Relaxed point defects in Rh2Ge3Se3 (R-3)

Each is one defect in a periodic cell, named by the atoms that it adds and removes. Nearby atoms may have rearranged, and its site needn't be the most stable one. Unless it was free, the lattice is the bulk crystal's, which may come from another functional.

Se in place of one Rh atom (Ge24Rh15Se25, charge +3), relaxed in r2SCAN:
64
Lattice="-6.0626 -10.5008 0 -12.1253 0 0 0 -7.0005 -9.953" pbc="T T T"
Se -11.287 -15.972 -9.949
Se -10.832 -12.296 -9.944
Se -3.95 -10.731 -9.944
Se -6.903 -8.555 -9.947
Se -8.218 -15.208 -8.915
Se -13.021 -10.019 -8.912
Se -9.065 -6.287 -8.92
Rh -12.124 -14.002 -8.657
Rh -6.018 -13.958 -8.694
Rh -9.067 -8.818 -8.697
Rh -3.078 -8.736 -8.69
Ge -4.011 -12.667 -8.366
Ge -8.963 -11.193 -8.37
Ge -5.204 -7.642 -8.37
Ge -11.14 -9.11 -7.654
Ge -16.836 -15.596 -7.642
Ge -2.323 -6.787 -7.632
Ge -10.102 -14.073 -7.366
Ge -13.077 -12.217 -7.372
Ge -7.136 -5.225 -7.38
Se -12.116 -7.014 -6.673
Ge -6.953 -13.347 -6.531
Ge -3.148 -9.851 -6.528
Ge -8.08 -8.31 -6.533
Rh -9.07 -12.262 -6.218
Rh -15.159 -12.22 -6.218
Rh -6.088 -7.017 -6.22
Se -11.273 -11.046 -6.003
Se -3.938 -5.7 -5.991
Se -9.036 -4.224 -6.003
Se -5.208 -12.431 -4.972
Se -8.161 -10.266 -4.967
Se -4.807 -8.789 -4.962
Se -13.497 -8.797 -4.901
Se -9.872 -7.275 -4.9
Se -0.859 -4.905 -4.907
Se -14.258 -11.768 -3.923
Se -6.92 -6.481 -3.907
Se -3.064 -2.766 -3.913
Rh -12.092 -10.488 -3.707
Rh -6.056 -10.498 -3.669
Rh -3.024 -5.274 -3.71
Rh -9.115 -5.232 -3.71
Ge -10.036 -9.237 -3.402
Ge -15.089 -7.674 -3.389
Ge -11.227 -4.076 -3.398
Ge -11.01 -12.292 -2.573
Ge -5.129 -5.311 -2.574
Ge -8.09 -3.391 -2.565
Ge -16.134 -10.614 -2.389
Ge -6.982 -8.684 -2.379
Ge -1.115 -1.714 -2.387
Ge -13.023 -9.882 -1.566
Ge -9.161 -6.332 -1.556
Ge -14.164 -4.781 -1.569
Rh -6.05 -3.496 -1.283
Rh -15.131 -8.766 -1.24
Rh -9.087 -8.723 -1.236
Rh -12.15 -3.514 -1.238
Se -9.078 -11.238 -1.051
Se -5.195 -7.511 -1.054
Se -9.968 -2.237 -1.046
Se -14.245 -6.735 0
Se -7.311 -5.203 0

Se in place of one Rh atom (Ge24Rh15Se25, charge -1), loosely relaxed in r2SCAN:
64
Lattice="-6.0626 -10.5008 0 -12.1253 0 0 0 -7.0005 -9.953" pbc="T T T"
Se -14.249 -13.728 -9.939
Se -3.987 -10.741 -9.933
Se -6.916 -8.535 -9.92
Se -8.118 -15.353 -8.966
Se -15.168 -16.751 -8.915
Se -12.989 -9.964 -8.909
Rh -12.141 -13.994 -8.654
Rh -5.962 -14.027 -8.714
Rh -9.097 -8.751 -8.675
Rh -3.07 -8.723 -8.676
Ge -9.169 -11.132 -8.61
Ge -3.986 -12.713 -8.387
Ge -5.187 -7.635 -8.348
Ge -10.056 -14.405 -7.587
Ge -10.955 -5.317 -7.558
Ge -11.204 -8.816 -7.526
Ge -2.003 -6.938 -7.545
Ge -13.028 -12.135 -7.351
Ge -7.185 -5.207 -7.366
Se -8.833 -12.594 -6.581
Ge -6.673 -13.619 -6.512
Ge -3.117 -9.829 -6.539
Ge -8.114 -8.289 -6.512
Rh -12.118 -6.994 -6.257
Rh -15.145 -12.198 -6.237
Rh -6.114 -6.999 -6.223
Se -15.118 -14.705 -6.022
Se -11.319 -10.922 -6.047
Se -3.905 -5.747 -6.016
Se -5.224 -12.406 -4.987
Se -4.782 -8.783 -4.959
Se -13.404 -8.682 -4.959
Se -10.026 -7.227 -4.964
Se -8.2 -10.124 -4.867
Se -12.949 -5.086 -4.902
Se -14.265 -11.751 -3.93
Se -6.933 -6.453 -3.922
Rh -12.107 -10.462 -3.699
Rh -3.047 -5.288 -3.675
Rh -9.123 -5.195 -3.728
Se -3.044 -2.781 -3.682
Rh -6.064 -10.466 -3.637
Ge -10.096 -9.186 -3.378
Ge -15.067 -7.657 -3.393
Ge -11.207 -4.081 -3.366
Ge -5.152 -5.288 -2.57
Ge -8.117 -3.367 -2.568
Ge -11.015 -12.27 -2.534
Ge -16.14 -10.589 -2.389
Ge -7.019 -8.65 -2.408
Ge -1.129 -1.667 -2.34
Ge -13.056 -9.887 -1.579
Ge -9.199 -6.342 -1.624
Ge -14.206 -4.712 -1.565
Rh -15.129 -8.749 -1.254
Rh -9.1 -8.693 -1.255
Rh -12.173 -3.479 -1.251
Rh -6.096 -3.481 -1.278
Se -5.194 -7.494 -1.068
Se -9.085 -11.189 -1.002
Se -9.992 -2.227 -1.046
Se -10.926 -5.367 -0.146
Se -11.309 -8.975 -0.001
Se -7.372 -5.237 -0.037

Se in place of one Rh atom (Ge24Rh15Se25, charge -3), loosely relaxed in r2SCAN:
64
Lattice="-6.0626 -10.5008 0 -12.1253 0 0 0 -7.0005 -9.953" pbc="T T T"
Se -11.294 -15.954 -9.941
Se -14.217 -13.741 -9.944
Se -10.849 -12.311 -9.931
Se -3.945 -10.806 -9.946
Se -6.873 -8.526 -9.935
Se -15.083 -16.706 -8.831
Se -8.304 -15.217 -8.833
Se -12.98 -10.093 -8.836
Rh -6.031 -13.926 -8.657
Rh -3.115 -8.754 -8.662
Rh -12.123 -13.999 -8.638
Rh -9.053 -8.813 -8.646
Se -12.138 -6.99 -8.638
Ge -4.009 -12.736 -8.322
Ge -9.017 -11.161 -8.323
Ge -5.162 -7.61 -8.324
Ge -17.042 -15.694 -7.395
Ge -11.149 -8.893 -7.431
Ge -2.146 -6.912 -7.412
Ge -10.106 -14.098 -7.339
Ge -13.051 -12.202 -7.346
Ge -7.15 -5.2 -7.339
Ge -6.958 -13.378 -6.519
Ge -3.131 -9.848 -6.526
Ge -8.109 -8.28 -6.507
Rh -9.057 -12.29 -6.191
Rh -15.135 -12.203 -6.192
Rh -6.11 -7.015 -6.19
Se -11.299 -11.227 -5.905
Se -4.088 -5.575 -5.885
Se -8.803 -4.151 -5.873
Se -13.416 -8.677 -5.088
Se -12.919 -5.062 -5.062
Se -10.003 -7.26 -5.037
Se -5.21 -12.459 -4.946
Se -8.162 -10.254 -4.943
Se -4.794 -8.794 -4.94
Se -14.277 -11.724 -3.879
Se -6.937 -6.507 -3.863
Se -3.014 -2.774 -3.879
Rh -12.08 -10.497 -3.683
Rh -3.024 -5.281 -3.681
Rh -9.104 -5.226 -3.671
Rh -6.056 -10.501 -3.616
Ge -10.076 -9.174 -3.412
Ge -15.015 -7.681 -3.424
Ge -11.254 -4.15 -3.414
Ge -10.983 -12.277 -2.543
Ge -5.119 -5.327 -2.536
Ge -8.119 -3.369 -2.53
Ge -1.117 -1.725 -2.351
Ge -16.13 -10.607 -2.347
Ge -6.992 -8.682 -2.337
Ge -13.006 -9.866 -1.566
Ge -9.195 -6.334 -1.557
Ge -14.151 -4.806 -1.566
Rh -6.054 -3.488 -1.289
Rh -15.096 -8.76 -1.244
Rh -9.108 -8.699 -1.234
Rh -12.16 -3.539 -1.238
Se -5.19 -7.523 -1.006
Se -9.986 -2.229 -0.991
Se -3.006 -0.73 -1.004
Se -7.37 -5.181 -0.002

Se in place of one Rh atom (Ge24Rh15Se25, charge -5), loosely relaxed in r2SCAN:
64
Lattice="-6.0626 -10.5008 0 -12.1253 0 0 0 -7.0005 -9.953" pbc="T T T"
Se -11.301 -15.943 -9.901
Se -14.213 -13.741 -9.896
Se -10.854 -12.319 -9.886
Se -7.387 -12.146 -9.911
Se -3.968 -10.833 -9.907
Se -6.825 -8.525 -9.89
Se -12.126 -6.995 -9.699
Se -8.31 -15.196 -8.825
Se -12.994 -10.108 -8.823
Se -8.997 -6.212 -8.82
Rh -12.125 -14.001 -8.569
Rh -6.055 -13.96 -8.64
Rh -9.068 -8.776 -8.635
Rh -3.063 -8.766 -8.648
Ge -4.028 -12.782 -8.263
Ge -9.058 -11.121 -8.261
Ge -5.093 -7.597 -8.264
Ge -11.285 -8.524 -7.671
Ge -1.713 -6.981 -7.683
Ge -11.237 -5.5 -7.648
Ge -10.098 -14.137 -7.268
Ge -13.026 -12.188 -7.267
Ge -7.185 -5.194 -7.276
Ge -6.96 -13.43 -6.479
Ge -3.076 -9.818 -6.48
Ge -8.145 -8.26 -6.472
Rh -9.053 -12.301 -6.156
Rh -15.137 -12.193 -6.158
Rh -6.119 -7.01 -6.159
Se -11.27 -11.098 -5.926
Se -3.994 -5.664 -5.903
Se -8.963 -4.196 -5.907
Se -5.216 -12.457 -4.918
Se -8.167 -10.251 -4.918
Se -4.79 -8.79 -4.911
Se -13.393 -8.685 -4.931
Se -10.012 -7.249 -4.926
Se -12.929 -5.073 -4.931
Se -14.263 -11.745 -3.855
Se -3.036 -2.781 -3.856
Se -6.934 -6.487 -3.844
Rh -12.084 -10.486 -3.643
Rh -6.06 -10.498 -3.603
Rh -3.02 -5.287 -3.639
Rh -9.12 -5.226 -3.635
Ge -10.081 -9.168 -3.366
Ge -15.028 -7.688 -3.372
Ge -11.263 -4.141 -3.367
Ge -5.131 -5.325 -2.532
Ge -8.115 -3.369 -2.524
Ge -4.925 -1.785 -2.536
Ge -16.178 -10.608 -2.26
Ge -1.086 -1.679 -2.253
Ge -6.968 -8.718 -2.248
Ge -13.015 -9.888 -1.521
Ge -9.178 -6.324 -1.515
Ge -14.173 -4.794 -1.518
Rh -6.057 -3.492 -1.277
Rh -15.098 -8.759 -1.205
Rh -9.121 -8.693 -1.207
Rh -12.16 -3.548 -1.201
Se -5.189 -7.47 -0.993
Se -9.947 -2.261 -0.979
Se -3.051 -0.749 -0.992

Se in place of one Rh atom (Ge24Rh15Se25, charge +2, atomic moments summing to 0.8 μB), relaxed in r2SCAN:
64
Lattice="-6.0626 -10.5008 0 -12.1253 0 0 0 -7.0005 -9.953" pbc="T T T"
Se -3.95 -10.739 -9.95
Se -10.833 -12.299 -9.949
Se -6.903 -8.551 -9.948
Se -8.21 -15.213 -8.909
Se -13.023 -10.009 -8.908
Se -9.071 -6.289 -8.916
Rh -12.123 -13.999 -8.657
Rh -6.014 -13.951 -8.689
Rh -9.063 -8.819 -8.692
Rh -3.091 -8.737 -8.687
Ge -4.01 -12.668 -8.369
Ge -8.964 -11.193 -8.373
Ge -5.205 -7.638 -8.373
Ge -16.851 -15.603 -7.634
Ge -11.14 -9.094 -7.648
Ge -2.31 -6.801 -7.627
Ge -10.098 -14.076 -7.372
Ge -13.077 -12.213 -7.373
Ge -7.136 -5.222 -7.382
Se -12.119 -7.012 -6.66
Ge -6.954 -13.348 -6.527
Ge -3.152 -9.853 -6.523
Ge -8.074 -8.311 -6.527
Rh -9.07 -12.263 -6.224
Rh -15.159 -12.224 -6.22
Rh -6.086 -7.013 -6.225
Se -11.273 -11.044 -6.007
Se -3.936 -5.698 -5.992
Se -9.037 -4.227 -6.006
Se -5.206 -12.436 -4.969
Se -8.16 -10.269 -4.969
Se -4.815 -8.789 -4.966
Se -13.519 -8.813 -4.915
Se -9.845 -7.288 -4.905
Se -0.857 -4.897 -4.912
Se -14.256 -11.776 -3.921
Se -6.914 -6.471 -3.908
Se -3.069 -2.765 -3.915
Rh -12.087 -10.496 -3.705
Rh -6.059 -10.498 -3.667
Rh -3.025 -5.272 -3.707
Rh -9.107 -5.226 -3.703
Ge -10.049 -9.233 -3.389
Ge -15.084 -7.669 -3.388
Ge -11.223 -4.095 -3.386
Ge -11.004 -12.29 -2.571
Ge -5.127 -5.311 -2.572
Ge -8.095 -3.385 -2.563
Ge -16.137 -10.611 -2.389
Ge -6.985 -8.684 -2.379
Ge -1.113 -1.713 -2.385
Ge -13.025 -9.874 -1.578
Ge -9.17 -6.342 -1.57
Ge -14.157 -4.782 -1.576
Rh -6.053 -3.494 -1.285
Rh -15.13 -8.768 -1.246
Rh -9.084 -8.721 -1.238
Rh -12.152 -3.509 -1.24
Se -5.195 -7.514 -1.05
Se -9.975 -2.23 -1.038
Se -3.007 -0.735 -1.043
Se -11.291 -8.966 -0.004
Se -14.238 -6.735 -0.006
Se -7.317 -5.203 -0.006

Se in place of one Rh atom (Ge24Rh15Se25, charge -2, atomic moments summing to 0.7 μB), loosely relaxed in r2SCAN:
64
Lattice="-6.0626 -10.5008 0 -12.1253 0 0 0 -7.0005 -9.953" pbc="T T T"
Se -11.295 -15.962 -9.94
Se -14.228 -13.74 -9.943
Se -10.842 -12.311 -9.933
Se -3.943 -10.783 -9.934
Se -6.88 -8.532 -9.928
Se -13.001 -10.102 -8.852
Se -8.306 -15.205 -8.837
Se -9.035 -6.213 -8.82
Rh -6.029 -13.918 -8.66
Rh -12.126 -13.999 -8.644
Rh -9.045 -8.818 -8.648
Rh -3.111 -8.754 -8.649
Se -12.149 -6.977 -8.552
Ge -4.008 -12.722 -8.322
Ge -8.991 -11.172 -8.336
Ge -5.169 -7.617 -8.321
Ge -11.154 -8.965 -7.53
Ge -17.031 -15.652 -7.39
Ge -13.061 -12.208 -7.352
Ge -2.181 -6.873 -7.423
Ge -10.113 -14.087 -7.337
Ge -7.153 -5.202 -7.343
Ge -6.963 -13.365 -6.523
Ge -3.121 -9.845 -6.502
Ge -8.107 -8.277 -6.493
Rh -9.067 -12.275 -6.194
Rh -15.135 -12.206 -6.187
Rh -6.103 -7.009 -6.187
Se -11.29 -11.161 -5.925
Se -4.078 -5.577 -5.878
Se -8.823 -4.159 -5.88
Se -13.406 -8.689 -5.059
Se -12.913 -5.065 -5.102
Se -9.998 -7.278 -5.021
Se -5.211 -12.463 -4.945
Se -8.159 -10.254 -4.942
Se -4.789 -8.79 -4.934
Se -14.268 -11.735 -3.876
Se -6.929 -6.503 -3.862
Se -3.016 -2.771 -3.886
Rh -12.08 -10.496 -3.683
Rh -3.022 -5.281 -3.685
Rh -9.108 -5.235 -3.674
Rh -6.052 -10.502 -3.624
Ge -10.067 -9.18 -3.403
Ge -15.019 -7.679 -3.408
Ge -11.252 -4.155 -3.418
Ge -10.983 -12.283 -2.545
Ge -5.117 -5.327 -2.537
Ge -8.114 -3.379 -2.536
Ge -1.112 -1.72 -2.353
Ge -16.129 -10.61 -2.349
Ge -6.99 -8.686 -2.34
Ge -13.014 -9.863 -1.566
Ge -9.194 -6.346 -1.56
Ge -14.147 -4.808 -1.569
Rh -6.053 -3.492 -1.281
Rh -15.106 -8.765 -1.234
Rh -9.103 -8.709 -1.228
Rh -12.158 -3.539 -1.243
Se -5.194 -7.523 -1.005
Se -9.981 -2.232 -0.997
Se -3.003 -0.734 -0.998
Se -7.362 -5.188 -0.008

Se in place of one Rh atom (Ge24Rh15Se25, charge -4, atomic moments summing to 0.8 μB), loosely relaxed in r2SCAN:
64
Lattice="-6.0626 -10.5008 0 -12.1253 0 0 0 -7.0005 -9.953" pbc="T T T"
Se -11.292 -15.955 -9.883
Se -14.21 -13.732 -9.894
Se -10.857 -12.319 -9.883
Se -7.395 -12.153 -9.904
Se -3.98 -10.812 -9.893
Se -6.858 -8.537 -9.875
Se -12.102 -6.987 -9.713
Se -15.05 -16.699 -8.825
Se -8.261 -15.215 -8.801
Se -13.018 -10.12 -8.833
Rh -3.063 -8.79 -8.652
Rh -12.12 -14.004 -8.565
Rh -6.032 -13.941 -8.639
Rh -9.088 -8.755 -8.626
Ge -16.139 -12.762 -8.257
Ge -9.064 -11.115 -8.264
Ge -5.113 -7.623 -8.259
Ge -1.653 -7.022 -7.791
Ge -11.343 -8.512 -7.742
Ge -11.125 -5.403 -7.598
Ge -10.097 -14.144 -7.251
Ge -7.176 -5.199 -7.274
Ge -13.018 -12.204 -7.243
Ge -6.961 -13.414 -6.479
Ge -3.067 -9.821 -6.459
Ge -8.156 -8.258 -6.462
Rh -9.059 -12.293 -6.158
Rh -6.121 -7.017 -6.153
Rh -15.132 -12.199 -6.147
Se -11.272 -11.086 -5.921
Se -3.991 -5.678 -5.901
Se -8.982 -4.205 -5.914
Se -12.945 -5.081 -4.957
Se -5.218 -12.458 -4.914
Se -8.173 -10.249 -4.913
Se -4.789 -8.79 -4.91
Se -13.399 -8.692 -4.923
Se -10.052 -7.259 -4.936
Se -3.041 -2.777 -3.859
Se -14.257 -11.759 -3.848
Se -6.941 -6.485 -3.846
Rh -12.089 -10.488 -3.632
Rh -6.058 -10.496 -3.607
Rh -3.027 -5.28 -3.642
Rh -9.137 -5.24 -3.64
Ge -10.082 -9.17 -3.356
Ge -15.033 -7.681 -3.372
Ge -11.273 -4.148 -3.375
Ge -5.139 -5.317 -2.538
Ge -8.123 -3.385 -2.524
Ge -4.934 -1.796 -2.538
Ge -16.164 -10.603 -2.281
Ge -6.967 -8.71 -2.258
Ge -1.082 -1.676 -2.256
Ge -13.016 -9.874 -1.517
Ge -9.183 -6.334 -1.509
Ge -14.167 -4.793 -1.527
Rh -6.069 -3.496 -1.261
Rh -15.1 -8.75 -1.206
Rh -9.106 -8.707 -1.185
Rh -12.16 -3.546 -1.203
Se -5.185 -7.462 -0.996
Se -9.95 -2.257 -0.987
Se -3.051 -0.758 -0.992

Se in place of one Ge atom (Ge23Rh16Se25, charge -2), loosely relaxed in r2SCAN:
64
Lattice="-6.0626 -10.5008 0 -12.1253 0 0 0 -7.0005 -9.953" pbc="T T T"
Se -14.205 -13.738 -9.925
Se -10.877 -12.28 -9.885
Se -7.339 -12.19 -9.948
Se -3.941 -10.752 -9.922
Se -6.892 -8.534 -9.946
Se -8.169 -15.295 -8.926
Se -12.963 -9.84 -8.936
Se -9.141 -6.285 -8.913
Rh -6.009 -13.989 -8.696
Rh -9.094 -8.788 -8.692
Rh -3.066 -8.699 -8.683
Rh -12.116 -14.109 -8.645
Ge -3.985 -12.735 -8.355
Ge -9.01 -11.159 -8.371
Ge -5.165 -7.63 -8.345
Ge -17.089 -15.799 -7.551
Ge -11.218 -8.798 -7.589
Ge -2.038 -6.894 -7.543
Ge -10.029 -14.143 -7.394
Ge -7.212 -5.251 -7.326
Se -12.846 -12.83 -6.699
Ge -6.946 -13.385 -6.564
Ge -15.157 -9.919 -6.595
Ge -8.104 -8.302 -6.559
Rh -12.131 -7 -6.27
Rh -15.196 -12.316 -6.19
Rh -9.035 -12.275 -6.238
Rh -6.1 -7.028 -6.212
Se -11.146 -10.865 -6.018
Se -3.933 -5.723 -5.993
Se -9.133 -4.313 -6.003
Se -5.239 -12.451 -4.976
Se -8.17 -10.254 -4.965
Se -4.758 -8.824 -4.996
Se -13.394 -8.695 -4.955
Se -10.019 -7.279 -4.965
Se -12.961 -5.034 -4.958
Se -14.282 -11.766 -3.903
Se -6.925 -6.477 -3.903
Se -3.066 -2.772 -3.932
Rh -12.076 -10.472 -3.703
Rh -6.062 -10.496 -3.667
Rh -3.031 -5.284 -3.695
Rh -9.135 -5.237 -3.686
Ge -10.069 -9.226 -3.393
Ge -15.065 -7.662 -3.394
Ge -11.233 -4.139 -3.37
Ge -11.009 -12.286 -2.589
Ge -5.128 -5.314 -2.566
Ge -8.104 -3.39 -2.566
Ge -16.15 -10.609 -2.382
Ge -6.985 -8.681 -2.386
Ge -1.126 -1.708 -2.396
Ge -13.03 -9.878 -1.58
Ge -14.155 -4.779 -1.554
Ge -9.22 -6.333 -1.546
Rh -15.126 -8.768 -1.257
Rh -9.084 -8.712 -1.26
Rh -12.162 -3.488 -1.264
Rh -6.055 -3.494 -1.295
Se -9.095 -11.228 -1.057
Se -5.187 -7.512 -1.049
Se -9.982 -2.238 -1.035
Se -11.289 -8.966 -0.018

Se in place of one Ge atom (Ge23Rh16Se25, charge -1, atomic moments summing to 0.8 μB), loosely relaxed in r2SCAN:
64
Lattice="-6.0626 -10.5008 0 -12.1253 0 0 0 -7.0005 -9.953" pbc="T T T"
Se -14.203 -13.733 -9.919
Se -10.876 -12.285 -9.896
Se -7.335 -12.193 -9.943
Se -3.946 -10.752 -9.923
Se -6.894 -8.536 -9.946
Se -8.165 -15.289 -8.922
Se -12.975 -9.852 -8.943
Se -9.14 -6.286 -8.914
Rh -6.003 -13.984 -8.69
Rh -9.096 -8.791 -8.692
Rh -3.068 -8.697 -8.69
Rh -12.107 -14.084 -8.622
Ge -3.979 -12.726 -8.351
Ge -9.015 -11.161 -8.37
Ge -5.17 -7.636 -8.347
Ge -17.086 -15.797 -7.551
Ge -11.239 -8.79 -7.625
Ge -2.04 -6.894 -7.543
Ge -10.01 -14.156 -7.392
Ge -7.222 -5.285 -7.369
Se -12.831 -12.806 -6.68
Ge -6.943 -13.378 -6.563
Ge -3.051 -9.897 -6.59
Ge -8.112 -8.306 -6.555
Rh -12.129 -7.002 -6.27
Rh -15.174 -12.285 -6.184
Rh -9.042 -12.279 -6.238
Rh -6.108 -7.033 -6.216
Se -11.196 -10.954 -6.025
Se -3.933 -5.73 -5.994
Se -9.119 -4.302 -6.001
Se -5.226 -12.445 -4.984
Se -8.167 -10.254 -4.968
Se -4.762 -8.819 -4.988
Se -13.393 -8.703 -4.97
Se -10.022 -7.275 -4.962
Se -12.955 -5.037 -4.96
Se -14.285 -11.758 -3.888
Se -6.924 -6.476 -3.906
Se -3.062 -2.776 -3.931
Rh -12.077 -10.483 -3.709
Rh -6.059 -10.497 -3.667
Rh -3.028 -5.287 -3.699
Rh -9.131 -5.238 -3.688
Ge -10.075 -9.22 -3.386
Ge -15.065 -7.662 -3.395
Ge -11.228 -4.14 -3.369
Ge -11.006 -12.29 -2.583
Ge -5.127 -5.315 -2.57
Ge -8.105 -3.39 -2.563
Ge -16.15 -10.604 -2.378
Ge -6.986 -8.675 -2.388
Ge -1.123 -1.706 -2.394
Ge -13.027 -9.87 -1.582
Ge -14.158 -4.78 -1.555
Ge -9.207 -6.331 -1.543
Rh -15.122 -8.762 -1.253
Rh -9.085 -8.71 -1.253
Rh -12.164 -3.489 -1.266
Rh -6.056 -3.497 -1.293
Se -9.085 -11.225 -1.052
Se -5.187 -7.513 -1.046
Se -9.987 -2.231 -1.035
Se -11.291 -8.957 -0.008

Se in place of one Ge atom (Ge47Rh32Se49, charge +2), relaxed in r2SCAN:
128
Lattice="0 14.0011 4.9765 12.1253 -7.0005 4.9765 12.1253 7.0005 -4.9765" pbc="T T T"
Ge 13.057 5.172 -2.572
Ge 10.1 7.087 -2.578
Ge 13.248 8.708 -2.575
Ge 9.007 4.155 -1.584
Ge 16.134 5.726 -1.581
Ge 11.255 11.068 -1.532
Rh 9.104 1.786 -1.263
Rh 12.131 6.997 -1.29
Rh 18.164 6.975 -1.249
Se 12.996 2.962 -1.043
Se 8.201 8.236 -1.041
Se 15.185 9.762 -1.048
Se 19.387 5.153 -0.084
Se 6.901 1.545 -0.016
Se 19.03 1.532 -0.011
Se 3.94 3.752 -0.001
Se 16.066 3.752 0.007
Se 7.339 5.204 -0.005
Se 10.845 5.292 0.011
Se 14.25 6.747 0.005
Se 11.294 8.944 0.018
Se 12.975 12.043 -0.004
Se 10.01 14.254 -0.006
Se 13.415 15.709 -0.004
Se 3.008 0.73 1.049
Se 9.992 2.236 1.036
Se 22.107 2.229 1.049
Se 5.196 7.533 1.042
Se 17.325 7.549 1.041
Se 9.066 11.24 0.988
Se 16.05 12.738 1.046
Se 11.265 18.036 1.047
Se 15.129 0.735 1.05
Rh 9.07 -1.725 1.241
Rh 9.083 8.715 1.248
Rh 21.197 -1.731 1.257
Rh 0.026 3.521 1.268
Rh 6.06 3.497 1.289
Rh 12.167 3.506 1.258
Rh 18.204 3.52 1.275
Rh 21.22 8.68 1.266
Rh 15.135 8.777 1.261
Rh 6.096 14.009 1.256
Rh 12.127 14.004 1.285
Rh 15.153 19.21 1.262
Se 21.31 6.313 1.547
Ge 6.971 -0.608 1.563
Ge 19.091 -0.636 1.59
Ge 2.052 4.774 1.587
Ge 14.164 4.778 1.594
Ge 9.179 6.344 1.596
Ge 13.039 9.88 1.592
Ge 8.099 15.275 1.591
Ge 15.253 16.84 1.586
Ge 13.047 -1.825 2.402
Ge 10.082 0.112 2.388
Ge 13.243 1.71 2.407
Ge 6.987 8.673 2.395
Ge 19.088 8.694 2.413
Ge 4.026 10.602 2.403
Ge 16.136 10.616 2.411
Ge 7.166 12.21 2.386
Ge 19.292 12.202 2.402
Ge 4.942 1.781 2.565
Ge 17.067 1.783 2.572
Ge 20.234 3.32 2.586
Ge 8.104 3.4 2.552
Ge 5.136 5.321 2.575
Ge 17.254 5.335 2.573
Ge 11.03 12.299 2.577
Ge 14.168 13.899 2.572
Ge 11.203 15.825 2.576
Ge 9.008 -2.885 3.328
Ge 16.141 -1.279 3.392
Ge 11.226 4.133 3.382
Ge 2.951 7.655 3.391
Ge 15.066 7.663 3.398
Ge 10.078 9.221 3.387
Ge 22.203 9.249 3.418
Ge 5.154 14.615 3.392
Ge 17.283 14.617 3.386
Rh 9.103 -5.225 3.714
Rh 12.103 -0.005 3.716
Rh 18.146 -0.011 3.716
Rh 9.118 5.209 3.721
Rh 21.255 5.23 3.684
Rh 3.042 5.285 3.718
Rh 15.165 5.29 3.719
Rh 6.069 10.497 3.68
Rh 12.086 10.488 3.713
Rh 18.18 10.509 3.692
Rh 24.221 10.493 3.723
Rh 3.057 15.723 3.724
Rh 15.188 15.725 3.721
Se 12.988 -4.039 3.937
Se 8.2 1.268 3.899
Se 15.183 2.766 3.928
Se 6.929 6.457 3.93
Se 19.042 6.482 3.937
Se 2.145 11.761 3.935
Se 14.26 11.768 3.931
Se 9.121 13.26 3.91
Se 21.248 13.256 3.923
Se 10.9 -1.741 4.952
Se 14.245 -0.253 4.985
Se 11.295 1.976 4.978
Se 12.968 5.046 4.963
Se 10.007 7.242 4.973
Se 13.402 8.71 4.974
Se 4.793 8.79 4.981
Se 16.903 8.797 4.99
Se 8.186 10.24 4.972
Se 20.304 10.248 4.981
Se 5.227 12.453 4.987
Se 17.342 12.457 4.995
Se 9.065 4.176 6.029
Se 16.046 5.735 6.026
Se 11.263 11.037 6.013
Rh 15.133 1.773 6.234
Rh 6.106 7.002 6.232
Rh 15.141 12.216 6.24
Rh 12.128 6.996 6.267
Ge 13.041 2.884 6.567
Ge 8.113 8.262 6.553
Ge 15.24 9.845 6.569
Ge 11.032 5.292 7.567
Ge 14.17 6.891 7.551
Ge 11.2 8.813 7.55
